Relaxed surfaces of Ni2SiAl3 (P-4m2)

Miller indices refer to the conventional cell with roughly a = 3.9 Å, c = 5.5 Å. A slab's termination, or an adsorbate's site, needn't be the most stable one. Unless it was free, the lattice is the bulk crystal's, which may come from another functional.

A (101) slab (15 Al, 10 Ni and 5 Si atoms), relaxed in r2SCAN with the first 10 atoms held:
30
Lattice="3.9262 0 0 0 6.8138 0 0 0 28.42" pbc="T T F"
Al 1.963 1.158 11.803
Al 0 4.565 11.803
Si 0 0.027 13.408
Al 1.963 3.434 13.408
Ni 1.963 1.115 14.175
Ni 0 4.621 14.245
Al 0 2.302 15.012
Al 1.963 5.709 15.012
Al 1.963 1.171 16.617
Si 0 4.578 16.617
Al 1.963 1.154 7.146
Si 0 4.579 7.254
Ni 1.963 5.648 7.736
Ni 0 2.345 7.85
Al 0 0.018 8.582
Al 1.963 3.434 8.603
Si 0 2.295 10.209
Al 1.963 5.698 10.177
Ni 0 0.072 11.026
Ni 1.963 3.378 10.972
Ni 1.963 5.668 17.39
Ni 0 2.356 17.451
Al 0 0.034 18.196
Al 1.963 3.448 18.196
Si 0 2.297 19.831
Al 1.963 5.732 19.846
Ni 1.963 3.402 20.54
Ni 0 0.087 20.608
Al 0 4.548 21.211
Al 1.963 1.204 21.275

A (100) slab (12 Al, 8 Ni and 4 Si atoms), relaxed in r2SCAN with the first 12 atoms held:
24
Lattice="3.9262 0 0 0 5.5689 0 0 0 27.7218" pbc="T T F"
Si 0 0 10.916
Ni 1.963 1.332 10.916
Al 0 2.784 10.916
Al 1.963 0 12.879
Al 1.963 2.784 12.879
Ni 0 4.237 12.879
Si 0 0 14.842
Ni 1.963 1.332 14.842
Al 0 2.784 14.842
Al 1.963 0 16.806
Al 1.963 2.784 16.806
Ni 0 4.237 16.806
Ni 1.963 1.304 6.986
Al 0 2.761 7.043
Si 0 0.109 7.131
Al 1.963 2.768 8.935
Ni 0 4.239 8.942
Al 1.963 0.015 8.955
Al 0 2.762 18.75
Ni 1.963 1.33 18.784
Si 0 5.556 18.767
Ni 0 4.204 20.641
Al 1.963 2.812 20.691
Al 1.963 5.538 20.685

A (201) slab (18 Al, 12 Ni and 6 Si atoms), relaxed in r2SCAN with the first 14 atoms held:
36
Lattice="3.9262 0 0 0 11.8095 0 0 0 25.0887" pbc="T T F"
Al 1.963 0.668 10.693
Al 0 6.573 10.693
Ni 0 2.038 11.176
Al 1.963 3.294 11.619
Si 0 9.199 11.619
Ni 1.963 10.455 12.061
Al 0 0.015 12.544
Al 1.963 5.92 12.544
Ni 0 7.29 13.027
Si 0 2.641 13.47
Al 1.963 8.546 13.47
Ni 1.963 3.897 13.913
Al 0 5.267 14.396
Al 1.963 11.172 14.396
Al 1.963 2.03 7.145
Ni 0 3.325 7.546
Al 1.963 4.632 7.929
Si 0 10.598 8.196
Ni 1.963 11.764 8.358
Al 0 1.316 8.844
Al 1.963 7.257 8.897
Ni 0 8.6 9.355
Si 0 3.957 9.761
Al 1.963 9.842 9.77
Ni 1.963 5.211 10.2
Ni 0 0.727 14.852
Al 1.963 1.987 15.315
Si 0 7.92 15.357
Ni 1.963 9.176 15.748
Al 0 10.495 16.211
Al 1.963 4.552 16.302
Ni 0 5.92 16.683
Al 1.963 7.191 16.957
Si 0 1.329 17.079
Ni 1.963 2.437 17.604
Al 0 3.802 17.917

A (112) slab (18 Al, 12 Ni and 6 Si atoms), relaxed in r2SCAN:
36
Lattice="5.5525 0 0 0 7.864 0 0 0 23.8956" pbc="T T F"
Ni 1.441 7.81 7.046
Al 0.075 1.993 7.108
Al 2.748 1.969 7.064
Ni 1.403 4.011 7.111
Al 5.527 5.905 7.081
Si 2.687 5.925 7.217
Al 0.019 0.007 8.989
Al 2.784 0.026 9.035
Ni 4.166 2.028 8.993
Al 2.765 3.94 9.017
Si 0.013 3.957 8.991
Ni 4.162 5.866 8.979
Al 5.547 1.983 10.935
Ni 1.38 3.907 10.935
Ni 1.388 0.068 11.033
Si 2.766 1.988 10.953
Al 0.009 5.925 10.968
Al 2.764 5.917 10.973
Si 5.543 0.018 12.943
Ni 4.165 1.939 12.862
Al 2.785 3.946 12.928
Al 5.54 3.953 12.922
Al 2.77 0.023 12.961
Ni 4.157 5.963 12.961
Al 0.007 1.98 14.86
Al 2.795 2 14.906
Ni 1.385 4.004 14.917
Si 2.789 5.913 14.905
Al 5.541 5.931 14.879
Ni 1.39 7.843 14.902
Si 5.464 3.945 16.678
Al 2.851 0.013 16.788
Al 5.524 0.037 16.832
Ni 4.218 2.06 16.849
Al 2.751 3.966 16.815
Ni 4.179 5.859 16.785
